Relaxed structures: In0.25Ga0.75As0.6875Sb0.3125/GaAs0.4375Sb0.5625 on InP(001)

Each layer is strained to the substrate's lattice, and an alloy is one quasirandom cell.

A superlattice of the two layers (As27Ga43In5Sb21), relaxed in r2SCAN:
96
Lattice="8.3226 0 0 0 8.3226 0 0 0 35.5329" pbc="T T T"
Ga 8.232 4.081 0.754
Ga 4.243 4.155 0.789
Ga 4.181 0.005 0.911
In 8.291 0.062 0.876
Sb 2.08 4.139 2.25
As 2.17 0.015 2.315
As 6.23 4.141 2.258
As 6.139 0.004 2.386
Ga 6.184 2.091 3.723
Ga 6.205 6.219 3.706
Ga 2.1 6.327 3.703
Ga 2.129 1.989 3.752
As 0.002 2.041 5.003
As 0.015 6.267 5.01
As 4.122 6.247 5.133
As 4.146 2.06 5.19
In 0.126 4.145 6.536
Ga 4.067 4.172 6.504
In 0.018 0.001 6.634
Ga 4.145 8.295 6.589
Sb 6.141 4.225 8.042
As 6.125 8.257 8.033
As 2.204 0.011 8.142
As 2.224 4.135 8.121
Ga 2.152 6.222 9.483
Ga 6.177 6.35 9.525
In 6.102 1.977 9.636
Ga 2.238 2.087 9.58
Sb 8.321 6.205 10.987
Sb 0.1 2.126 11.098
Sb 4.162 6.271 11.164
As 4.071 2.042 11.259
Ga 4.233 4.085 12.63
Ga 4.113 0.063 12.743
Ga 8.216 4.193 12.655
In 0.043 8.291 12.791
Sb 2.075 4.179 14.123
As 6.218 4.15 14.124
As 6.134 0.013 14.172
As 2.188 8.32 14.275
Ga 6.229 2.07 15.545
Ga 6.19 6.257 15.539
Ga 2.085 2.032 15.627
Ga 2.134 6.301 15.657
As 8.304 2.053 16.939
As 8.304 6.28 16.912
As 4.172 2.075 16.967
As 4.186 6.254 17.035
Ga 8.304 4.175 18.24
Ga 4.183 4.132 18.336
Ga 4.116 0.036 18.405
Ga 0.035 8.319 18.355
As 2.056 0.029 19.798
Sb 2.051 4.155 19.815
Sb 6.259 0.02 19.93
Sb 6.276 4.143 19.897
Ga 2.072 6.353 21.24
Ga 2.003 1.996 21.322
Ga 6.243 6.236 21.448
Ga 6.354 2.086 21.522
As 0.084 2.063 22.886
Sb 4.112 2.069 22.91
Sb 0.067 6.256 22.911
Sb 4.087 6.258 22.913
Ga 0.103 0.109 24.384
Ga 0.118 4.049 24.365
Ga 4.05 0.005 24.5
Ga 4.034 4.159 24.478
As 2.038 0.033 25.904
Sb 6.275 0.034 25.892
As 2.039 4.129 25.905
Sb 6.271 4.132 25.898
Ga 1.985 6.243 27.236
Ga 2.066 2.08 27.331
Ga 6.365 6.261 27.421
Ga 6.244 2.065 27.511
As 0.052 2.073 28.798
As 4.099 2.052 28.783
As 0.072 6.26 28.794
Sb 4.116 6.263 28.797
Ga 0.037 4.165 30.137
Ga 0.115 0.01 30.208
Ga 4.127 4.041 30.202
Ga 4.029 0.115 30.313
Sb 6.268 0.044 31.697
Sb 6.256 4.122 31.698
As 2.034 0.054 31.789
Sb 2.065 4.139 31.769
Ga 2.089 6.34 33.197
Ga 6.21 6.252 33.195
Ga 1.972 2.02 33.325
Ga 6.354 2.074 33.33
Sb 8.298 6.188 34.731
Sb 4.177 2.041 34.803
As 8.306 2.126 34.797
Sb 4.166 6.283 34.806
